Relaxed crystal structures

LaYNiS5 (P4/nmm), relaxed in r2SCAN+rVV10:
{"group": "P4/nmm", "origin": 2, "cell": {"a": 3.899, "c": 20.701}, "sites": [["La", "2c", 0.25, 0.25, 0.1115], ["Y", "2c", 0.25, 0.25, 0.3949], ["Ni", "2c", 0.25, 0.25, 0.7441], ["S", "2a", 0.75, 0.25, 0], ["S", "2b", 0.75, 0.25, 0.5], ["S", "2c", 0.25, 0.25, 0.2581], ["S", "2c", 0.25, 0.25, 0.6366], ["S", "2c", 0.25, 0.25, 0.8526]]}

LaYNiS5 (P21/c), relaxed in r2SCAN+rVV10:
{"group": "P2_1/a", "cell": {"a": 7.899, "b": 4.028, "c": 20.243, "beta": 89.74}, "sites": [["La", "4e", 0.1306, 0.2762, 0.1138], ["Y", "4e", 0.1296, 0.2999, 0.3932], ["Ni", "4e", 0.1272, 0.2625, 0.7446], ["S", "4e", 0.8924, 0.1597, -0.0005], ["S", "4e", 0.8908, 0.1577, 0.5014], ["S", "4e", 0.1253, 0.4464, 0.2577], ["S", "4e", 0.1296, 0.2701, 0.6377], ["S", "4e", 0.1225, 0.2549, 0.8526]]}

LaYNiS5 (Pmc21), relaxed in r2SCAN+rVV10:
{"group": "Pmc2_1", "cell": {"a": 3.777, "b": 10.703, "c": 7.758}, "sites": [["Ni", "2a", 0, 0.7469, 0], ["La", "2b", 0.5, 0.0823, 0.0945], ["Y", "2b", 0.5, 0.4291, 0.8788], ["S", "2a", 0, 0.266, -0.0063], ["S", "2a", 0, 0.9449, 0.8814], ["S", "2a", 0, 0.5487, 0.1033], ["S", "2b", 0.5, 0.794, 0.1704], ["S", "2b", 0.5, 0.6954, 0.8326]]}

LaYNiS5 (P21/m), relaxed in r2SCAN+rVV10:
{"group": "P2_1/m", "cell": {"a": 5.677, "b": 10.825, "c": 10.638, "beta": 85.9}, "sites": [["Ni", "4f", 0.7432, 0.083, 0.0042], ["S", "2e", 0.0981, 0.75, 0.0898], ["S", "4f", 0.0676, 0.0691, 0.1201], ["S", "2e", 0.552, 0.25, 0.085], ["S", "4f", 0.5454, 0.5614, 0.1289], ["La", "2e", 0.8038, 0.25, 0.3069], ["La", "2e", 0.756, 0.75, 0.3027], ["Y", "4f", 0.2628, -0.0002, 0.3415], ["S", "2e", 0.2876, 0.25, 0.3875], ["S", "2e", 0.2479, 0.75, 0.3978], ["S", "4f", 0.7605, -0.0016, 0.3995]]}

Y2NiS5 (P21/m), relaxed in r2SCAN+rVV10:
{"group": "P2_1/m", "cell": {"a": 5.62, "b": 10.501, "c": 10.425, "beta": 85.89}, "sites": [["Ni", "4f", 0.7479, 0.0848, 0.003], ["S", "2e", 0.1108, 0.75, 0.1187], ["S", "4f", 0.0754, 0.0862, 0.1141], ["S", "2e", 0.5656, 0.25, 0.1046], ["S", "4f", 0.5547, 0.5685, 0.1266], ["Y", "2e", 0.809, 0.25, 0.3191], ["Y", "2e", 0.7432, 0.75, 0.3092], ["Y", "4f", 0.2615, -0.0008, 0.3355], ["S", "2e", 0.2793, 0.25, 0.3972], ["S", "2e", 0.2519, 0.75, 0.4077], ["S", "4f", 0.7614, -0.0022, 0.3944]]}

LaYNiS5 (Cc), relaxed in r2SCAN+rVV10:
{"group": "Cc", "cell": {"a": 13.307, "b": 6.709, "c": 7.902, "beta": 77.55}, "sites": [["La", "4a", 0.393, 0.2289, 0.577], ["Y", "4a", 0.0966, 0.2401, 0.3927], ["Ni", "4a", 0.2361, 0.2247, -0.0083], ["S", "4a", 0.3884, 0.3748, 0.9238], ["S", "4a", 0.0872, 0.0873, 0.0823], ["S", "4a", 0.2853, 0.0469, 0.3334], ["S", "4a", 0.1916, 0.4842, 0.6172], ["S", "4a", 0.5287, 0.0651, 0.2159]]}

LaCoThS5 (Cc), relaxed in r2SCAN+rVV10:
{"group": "Cc", "cell": {"a": 15.736, "b": 5.92, "c": 7.475, "beta": 81.81}, "sites": [["La", "4a", 0.393, 0.2002, 0.577], ["Th", "4a", 0.1107, 0.3078, 0.4259], ["Co", "4a", 0.2507, 0.2376, 0.0076], ["S", "4a", 0.3923, 0.3365, 0.9484], ["S", "4a", 0.1062, 0.1388, 0.0671], ["S", "4a", 0.2736, 0.0752, 0.3257], ["S", "4a", 0.224, 0.4355, 0.6764], ["S", "4a", 0.5064, 0.1025, 0.2494]]}

LaYNiS5 (C2/m), relaxed in r2SCAN+rVV10:
{"group": "C2/m", "cell": {"a": 115.771, "b": 3.895, "c": 7.337, "beta": 87.6}, "sites": [["Ni", "2a", 0, 0, 0], ["Ni", "2d", 0, 0.5, 0.5], ["Ni", "4i", 0.03, 0, 0.3831], ["Ni", "4i", 0.0305, 0.5, 0.8822], ["Ni", "4i", 0.0607, 0, 0.7933], ["Ni", "4i", 0.0592, 0.5, 0.2474], ["S", "4i", 0.0061, 0.5, 0.1875], ["S", "4i", 0.0128, 0, 0.5568], ["S", "4i", 0.0175, 0, 0.828], ["S", "4i", 0.024, 0.5, 0.1966], ["S", "4i", 0.037, 0.5, 0.5726], ["S", "4i", 0.043, 0, 0.9346], ["S", "4i", 0.0468, 0, 0.2104], ["S", "4i", 0.055, 0.5, 0.5787], ["S", "4i", 0.0658, 0.5, 0.9533], ["S", "4i", 0.0719, 0, 0.2414], ["S", "4i", 0.0796, 0, 0.7066], ["La", "4i", 0.0853, 0.5, 0.4282], ["S", "4i", 0.0996, 0.5, 0.0866], ["S", "4i", 0.1037, 0, 0.4808], ["Y", "4i", 0.1068, 0, 0.8647], ["Y", "4i", 0.1186, 0.5, 0.3199], ["S", "4i", 0.1212, 0.5, 0.7096], ["S", "4i", 0.1268, 0, 0.0938], ["La", "4i", 0.1399, 0, 0.7195], ["S", "4i", 0.142, 0.5, 0.4216], ["S", "4i", 0.1522, 0.5, 0.9154], ["La", "4i", 0.1543, 0, 0.2105], ["S", "4i", 0.1672, 0, 0.565], ["S", "4i", 0.173, 0.5, 0.1765], ["Y", "4i", 0.1754, 0.5, 0.7807], ["Y", "4i", 0.1874, 0, 0.3101], ["S", "4i", 0.1898, 0, 0.9141], ["S", "4i", 0.1955, 0.5, 0.5259], ["La", "4i", 0.2085, 0.5, 0.8803], ["S", "4i", 0.2106, 0, 0.1753], ["S", "4i", 0.2208, 0, 0.6686], ["La", "4i", 0.2229, 0.5, 0.3708], ["S", "4i", 0.2359, 0.5, 0.9992], ["S", "4i", 0.2416, 0, 0.3799], ["Y", "4i", 0.244, 0, 0.7727]]}

LaYNiS5 (C2/m), relaxed in r2SCAN+rVV10:
{"group": "C2/m", "cell": {"a": 114.876, "b": 3.898, "c": 7.344, "beta": 88.48}, "sites": [["Y", "4i", 0.244, 0, 0.2713], ["S", "4i", 0.2416, 0, 0.8777], ["S", "4i", 0.2358, 0.5, 0.4957], ["La", "4i", 0.2227, 0.5, 0.8645], ["S", "4i", 0.2206, 0, 0.1614], ["S", "4i", 0.2104, 0, 0.6658], ["La", "4i", 0.2083, 0.5, 0.3706], ["S", "4i", 0.1952, 0.5, 0.0125], ["S", "4i", 0.1894, 0, 0.3994], ["Y", "4i", 0.187, 0, 0.7947], ["Y", "4i", 0.175, 0.5, 0.2621], ["S", "4i", 0.1725, 0.5, 0.6577], ["S", "4i", 0.1667, 0, 0.0447], ["La", "4i", 0.1537, 0, 0.6866], ["S", "4i", 0.1516, 0.5, 0.3915], ["S", "4i", 0.1414, 0.5, 0.8959], ["La", "4i", 0.1393, 0, 0.1929], ["S", "4i", 0.1262, 0, 0.5602], ["S", "4i", 0.1203, 0.5, 0.1776], ["Y", "4i", 0.1182, 0.5, 0.7857], ["Y", "4i", 0.1057, 0, 0.3219], ["S", "4i", 0.1035, 0, 0.9287], ["S", "4i", 0.0975, 0.5, 0.5519], ["La", "4i", 0.0848, 0.5, 0.9171], ["S", "4i", 0.083, 0, 0.2298], ["Ni", "4i", 0.0774, 0.5, 0.4298], ["S", "4i", 0.0715, 0, 0.6487], ["S", "4i", 0.0617, 0.5, 0.037], ["S", "4i", 0.0587, 0.5, 0.3138], ["S", "4i", 0.0533, 0, 0.6839], ["Ni", "4i", 0.0454, 0.5, 0.8774], ["Ni", "4i", 0.0461, 0, 0.381], ["S", "4i", 0.0392, 0, 0.0714], ["S", "4i", 0.0329, 0.5, 0.4465], ["S", "4i", 0.0283, 0.5, 0.7227], ["S", "4i", 0.0214, 0, 0.0996], ["Ni", "4i", 0.0152, 0.5, 0.2931], ["Ni", "4i", 0.0152, 0, 0.7929], ["S", "4i", 0.009, 0, 0.4872], ["S", "4i", 0.0023, 0.5, 0.8615]]}

LaYNiS5 (C2/m), no spin, relaxed in r2SCAN+rVV10:
{"group": "C2/m", "cell": {"a": 113.918, "b": 3.928, "c": 7.263, "beta": 89.28}, "sites": [["Y", "4i", 0.2439, 0, 0.2693], ["S", "4i", 0.2415, 0, 0.8756], ["S", "4i", 0.2356, 0.5, 0.4919], ["La", "4i", 0.2225, 0.5, 0.8581], ["S", "4i", 0.2202, 0, 0.1555], ["S", "4i", 0.21, 0, 0.6577], ["La", "4i", 0.2077, 0.5, 0.3611], ["S", "4i", 0.1945, 0.5, 0.0002], ["S", "4i", 0.1887, 0, 0.3861], ["Y", "4i", 0.1863, 0, 0.7806], ["Y", "4i", 0.1741, 0.5, 0.247], ["S", "4i", 0.1717, 0.5, 0.6417], ["S", "4i", 0.1658, 0, 0.0278], ["La", "4i", 0.1527, 0, 0.6667], ["S", "4i", 0.1504, 0.5, 0.3703], ["S", "4i", 0.1402, 0.5, 0.8725], ["La", "4i", 0.1379, 0, 0.17], ["S", "4i", 0.1247, 0, 0.5355], ["S", "4i", 0.1188, 0.5, 0.1502], ["Y", "4i", 0.1167, 0.5, 0.7589], ["Y", "4i", 0.1041, 0, 0.2902], ["S", "4i", 0.1018, 0, 0.8964], ["S", "4i", 0.0956, 0.5, 0.5145], ["La", "4i", 0.0829, 0.5, 0.8835], ["S", "4i", 0.0809, 0, 0.2023], ["Ni", "4i", 0.0775, 0.5, 0.353], ["S", "4i", 0.0698, 0, 0.6455], ["S", "4i", 0.0597, 0.5, 0.0165], ["S", "4i", 0.0585, 0.5, 0.2979], ["S", "4i", 0.0516, 0, 0.6635], ["Ni", "4i", 0.0436, 0.5, 0.8692], ["Ni", "4i", 0.0453, 0, 0.3663], ["S", "4i", 0.0385, 0, 0.0636], ["S", "4i", 0.0324, 0.5, 0.4317], ["S", "4i", 0.0274, 0.5, 0.7127], ["S", "4i", 0.0205, 0, 0.09], ["Ni", "4i", 0.015, 0.5, 0.2847], ["Ni", "4i", 0.0148, 0, 0.7876], ["S", "4i", 0.009, 0, 0.4885], ["S", "4i", 0.0021, 0.5, 0.8585]]}

LaYNiS5 (P-1), relaxed in r2SCAN+rVV10:
{"group": "P-1", "cell": {"a": 3.998, "b": 10.167, "c": 16.125, "alpha": 90.06, "beta": 90.64, "gamma": 91.98}, "sites": [["La", "2i", 0.2039, 0.0519, 0.3435], ["La", "2i", 0.2507, 0.464, 0.3637], ["Y", "2i", 0.2493, 0.5119, 0.114], ["Y", "2i", 0.2792, 0.8581, 0.8965], ["Ni", "2i", 0.2751, 0.2445, 0.7521], ["Ni", "2i", 0.2723, 0.7429, 0.4653], ["S", "2i", 0.1941, 0.1147, 0.9676], ["S", "2i", 0.2129, 0.3797, 0.5373], ["S", "2i", 0.2236, 0.2764, 0.8859], ["S", "2i", 0.2282, 0.2475, 0.1998], ["S", "2i", 0.2406, 0.7566, 0.3277], ["S", "2i", 0.256, 0.4649, 0.7603], ["S", "2i", 0.2643, 0.6185, 0.9605], ["S", "2i", 0.2639, 0.7441, 0.6076], ["S", "2i", 0.3071, 0.0318, 0.7678], ["S", "2i", 0.3699, 0.0774, 0.5279]]}
